Relaxed surfaces of Rh3O6K (Cmcm)

Miller indices refer to the conventional cell with roughly a = 9.2 Å, b = 5.3 Å, c = 12.3 Å. A slab's termination, or an adsorbate's site, needn't be the most stable one. Unless it was free, the lattice is the bulk crystal's, which may come from another functional.

A (001) slab (4 K, 24 O and 12 Rh atoms), relaxed in r2SCAN:
40
Lattice="5.2914 0 0 -0.0093 9.1704 0 0 0 28.0214" pbc="T T F"
K 0.867 7.624 8.067
O 1.774 3.056 9.935
O 4.408 4.595 9.945
O 1.752 6.118 9.934
O 4.391 7.641 9.918
O 1.753 9.161 9.906
O 4.415 1.523 9.967
Rh 0.001 0.005 10.909
Rh 2.64 1.527 10.873
Rh 0.011 3.066 10.868
Rh 2.644 4.578 10.878
Rh 5.274 6.107 10.915
Rh 2.639 7.646 10.918
O 3.53 3.048 11.832
O 3.528 0.012 11.861
O 0.88 1.539 11.855
O 0.885 4.586 11.862
O 3.508 6.107 11.866
O 0.875 7.641 11.859
K 4.406 1.537 14.001
K 1.755 6.123 14.02
O 3.535 0.001 16.159
O 0.867 1.522 16.156
O 3.526 3.056 16.163
O 0.878 4.597 16.16
O 3.521 6.124 16.166
O 0.879 7.633 16.19
Rh 2.633 1.522 17.107
Rh -0.002 3.06 17.104
Rh 2.642 4.59 17.113
Rh 5.281 6.112 17.149
Rh -0.006 9.163 17.143
Rh 2.652 7.651 17.154
O 1.767 0.01 18.077
O 4.403 1.533 18.087
O 1.75 3.056 18.103
O 4.403 4.575 18.115
O 1.765 6.108 18.054
O 4.416 7.642 18.086
K 3.517 3.039 19.955

A (001) slab (2 K, 12 O and 6 Rh atoms, net moment 1.2 μB), relaxed in r2SCAN with the first 7 atoms held:
20
Lattice="5.2914 0 0 -2.6411 4.5852 0 0 0 25.8764" pbc="T T F"
Rh 0 0 10.895
Rh 2.659 1.522 10.895
Rh -0.008 3.063 10.895
O 0.887 1.535 11.837
O 3.522 3.056 11.866
O 0.89 4.578 11.866
K 1.762 3.048 14.011
K 0.892 1.543 8.137
O 4.402 1.529 9.883
O 1.772 3.065 9.908
O -0.872 4.578 9.883
O 0.885 1.531 16.159
O 3.523 3.054 16.157
O 0.888 4.577 16.157
Rh 0.001 0.002 17.142
Rh 2.649 1.521 17.142
Rh -0.004 3.055 17.142
O 1.766 3.055 18.033
O 4.411 1.527 18.052
O -0.879 4.584 18.052
